Relaxed crystal structures

HfBi2 (Pnnm), relaxed in r2SCAN+rVV10:
{"group": "Pnnm", "cell": {"a": 10.2, "b": 15.559, "c": 4.001}, "sites": [["Hf", "4g", 0.0219, 0.2463, 0], ["Hf", "4g", 0.1616, 0.5054, 0], ["Bi", "4g", 0.1246, 0.0563, 0], ["Bi", "4g", 0.2651, 0.6992, 0], ["Bi", "4g", 0.3453, 0.3496, 0], ["Bi", "4g", 0.486, 0.8928, 0]]}

Bi (R-3m), relaxed in r2SCAN+rVV10:
{"group": "R-3m", "cell": {"a": 4.52, "c": 12.041}, "sites": [["Bi", "6c", 0, 0, 0.2336]]}

Bi2Se (P-3m1), relaxed in r2SCAN+rVV10:
{"group": "P-3m1", "cell": {"a": 4.33, "c": 17.58}, "sites": [["Se", "1a", 0, 0, 0], ["Bi", "2d", "1/3", "2/3", 0.1028], ["Se", "2d", "2/3", "1/3", 0.1866], ["Bi", "2c", 0, 0, 0.3276], ["Bi", "2d", "1/3", "2/3", 0.4239]]}

Bi2Se (P-3m1), relaxed in r2SCAN+rVV10:
{"group": "P-3m1", "cell": {"a": 4.321, "c": 35.46}, "sites": [["Se", "2d", "1/3", "2/3", 0.0373], ["Bi", "2c", 0, 0, 0.0779], ["Se", "2d", "2/3", "1/3", 0.1308], ["Bi", "2d", "1/3", "2/3", 0.181], ["Se", "2c", 0, 0, 0.2233], ["Bi", "2d", "2/3", "1/3", 0.2921], ["Bi", "2d", "1/3", "2/3", 0.3401], ["Bi", "2c", 0, 0, 0.4148], ["Bi", "2d", "2/3", "1/3", 0.4627]]}

Bi2Se (P-3m1), relaxed in PBEsol:
{"group": "P-3m1", "cell": {"a": 4.32, "c": 34.253}, "sites": [["Se", "2d", "1/3", "2/3", 0.0352], ["Bi", "2c", 0, 0, 0.0773], ["Se", "2d", "2/3", "1/3", 0.1314], ["Bi", "2d", "1/3", "2/3", 0.182], ["Se", "2c", 0, 0, 0.2264], ["Bi", "2d", "2/3", "1/3", 0.291], ["Bi", "2d", "1/3", "2/3", 0.3415], ["Bi", "2c", 0, 0, 0.4136], ["Bi", "2d", "2/3", "1/3", 0.464]]}

Bi2S (P-3m1), relaxed in r2SCAN+rVV10:
{"group": "P-3m1", "cell": {"a": 4.245, "c": 34.718}, "sites": [["S", "2d", "1/3", "2/3", 0.0375], ["Bi", "2c", 0, 0, 0.0743], ["S", "2d", "2/3", "1/3", 0.1259], ["Bi", "2d", "1/3", "2/3", 0.1737], ["S", "2c", 0, 0, 0.2131], ["Bi", "2d", "2/3", "1/3", 0.2819], ["Bi", "2d", "1/3", "2/3", 0.3318], ["Bi", "2c", 0, 0, 0.4104], ["Bi", "2d", "2/3", "1/3", 0.4603]]}

PdBi2 (I4/mmm), relaxed in r2SCAN+rVV10:
{"group": "I4/mmm", "cell": {"a": 3.366, "c": 13.032}, "sites": [["Pd", "2a", 0, 0, 0], ["Bi", "4e", 0, 0, 0.3652]]}

HfBi2 (I4/mmm), relaxed in r2SCAN+rVV10:
{"group": "I4/mmm", "cell": {"a": 3.249, "c": 15.974}, "sites": [["Hf", "2a", 0, 0, 0], ["Bi", "4e", 0, 0, 0.3602]]}

Bi2S (P-3m1), relaxed in r2SCAN+rVV10:
{"group": "P-3m1", "cell": {"a": 4.245, "c": 69.382}, "sites": [["S", "2d", "1/3", "2/3", 0.0189], ["Bi", "2c", 0, 0, 0.0374], ["S", "2d", "2/3", "1/3", 0.0631], ["Bi", "2d", "1/3", "2/3", 0.0876], ["S", "2c", 0, 0, 0.107], ["Bi", "2d", "2/3", "1/3", 0.143], ["Bi", "2d", "1/3", "2/3", 0.168], ["S", "2c", 0, 0, 0.2043], ["Bi", "2d", "2/3", "1/3", 0.2233], ["S", "2d", "1/3", "2/3", 0.2484], ["Bi", "2c", 0, 0, 0.2726], ["S", "2d", "2/3", "1/3", 0.2921], ["Bi", "2d", "1/3", "2/3", 0.3264], ["Bi", "2c", 0, 0, 0.3514], ["Bi", "2d", "2/3", "1/3", 0.3906], ["Bi", "2d", "1/3", "2/3", 0.4156], ["Bi", "2c", 0, 0, 0.4552], ["Bi", "2d", "2/3", "1/3", 0.4801]]}

Bi2S (P-3m1), relaxed in r2SCAN+rVV10:
{"group": "P-3m1", "cell": {"a": 4.245, "c": 69.458}, "sites": [["S", "1a", 0, 0, 0], ["Bi", "2d", "1/3", "2/3", 0.0253], ["S", "2d", "2/3", "1/3", 0.0441], ["S", "2c", 0, 0, 0.0815], ["Bi", "2d", "1/3", "2/3", 0.0998], ["S", "2d", "2/3", "1/3", 0.1259], ["Bi", "2c", 0, 0, 0.1498], ["S", "2d", "1/3", "2/3", 0.1695], ["Bi", "2d", "2/3", "1/3", 0.2037], ["Bi", "2c", 0, 0, 0.2287], ["Bi", "2d", "1/3", "2/3", 0.2678], ["Bi", "2d", "2/3", "1/3", 0.2928], ["Bi", "2c", 0, 0, 0.3324], ["Bi", "2d", "1/3", "2/3", 0.3573], ["Bi", "2d", "2/3", "1/3", 0.3967], ["Bi", "2c", 0, 0, 0.4217], ["S", "2d", "1/3", "2/3", 0.4563], ["Bi", "2d", "2/3", "1/3", 0.4756], ["S", "1b", 0, 0, 0.5]]}

Bi2Se (P-3m1), relaxed in r2SCAN+rVV10:
{"group": "P-3m1", "cell": {"a": 4.312, "c": 71.504}, "sites": [["Se", "2d", "1/3", "2/3", 0.0186], ["Bi", "2c", 0, 0, 0.039], ["Se", "2d", "2/3", "1/3", 0.0652], ["Bi", "2d", "1/3", "2/3", 0.091], ["Se", "2c", 0, 0, 0.1116], ["Se", "2d", "2/3", "1/3", 0.1487], ["Bi", "2d", "1/3", "2/3", 0.1688], ["Se", "2c", 0, 0, 0.1953], ["Bi", "2d", "2/3", "1/3", 0.2202], ["Se", "2d", "1/3", "2/3", 0.2413], ["Bi", "2c", 0, 0, 0.2754], ["Bi", "2d", "2/3", "1/3", 0.2992], ["Bi", "2d", "1/3", "2/3", 0.3362], ["Bi", "2c", 0, 0, 0.36], ["Bi", "2d", "2/3", "1/3", 0.397], ["Bi", "2d", "1/3", "2/3", 0.4208], ["Bi", "2c", 0, 0, 0.4578], ["Bi", "2d", "2/3", "1/3", 0.4816]]}

Bi2S (P-3m1), relaxed in r2SCAN:
{"group": "P-3m1", "cell": {"a": 4.245, "c": 72.374}, "sites": [["S", "2d", "1/3", "2/3", 0.0202], ["Bi", "2c", 0, 0, 0.0381], ["S", "2d", "2/3", "1/3", 0.063], ["Bi", "2d", "1/3", "2/3", 0.0868], ["S", "2c", 0, 0, 0.1055], ["Bi", "2d", "2/3", "1/3", 0.1423], ["Bi", "2d", "1/3", "2/3", 0.1664], ["S", "2c", 0, 0, 0.2041], ["Bi", "2d", "2/3", "1/3", 0.2224], ["S", "2d", "1/3", "2/3", 0.2467], ["Bi", "2c", 0, 0, 0.2704], ["S", "2d", "2/3", "1/3", 0.2891], ["Bi", "2d", "1/3", "2/3", 0.3251], ["Bi", "2c", 0, 0, 0.349], ["Bi", "2d", "2/3", "1/3", 0.3897], ["Bi", "2d", "1/3", "2/3", 0.4136], ["Bi", "2c", 0, 0, 0.4551], ["Bi", "2d", "2/3", "1/3", 0.4791]]}

Bi2S (P-3m1), relaxed in r2SCAN+rVV10:
{"group": "P-3m1", "cell": {"a": 4.256, "c": 17.141}, "sites": [["S", "1a", 0, 0, 0], ["Bi", "2d", "1/3", "2/3", 0.0992], ["S", "2d", "2/3", "1/3", 0.1768], ["Bi", "2c", 0, 0, 0.3194], ["Bi", "2d", "1/3", "2/3", 0.42]]}

Bi2S (P2/m), relaxed in r2SCAN+rVV10:
{"group": "P2/m", "cell": {"a": 7.049, "b": 4.201, "c": 9.464, "beta": 100.95}, "sites": [["Bi", "2m", 0.1241, 0, 0.8177], ["Bi", "2m", 0.2703, 0, 0.3799], ["Bi", "2n", 0.396, 0.5, 0.1859], ["S", "1b", 0, 0.5, 0], ["S", "2n", 0.2343, 0.5, 0.6608]]}
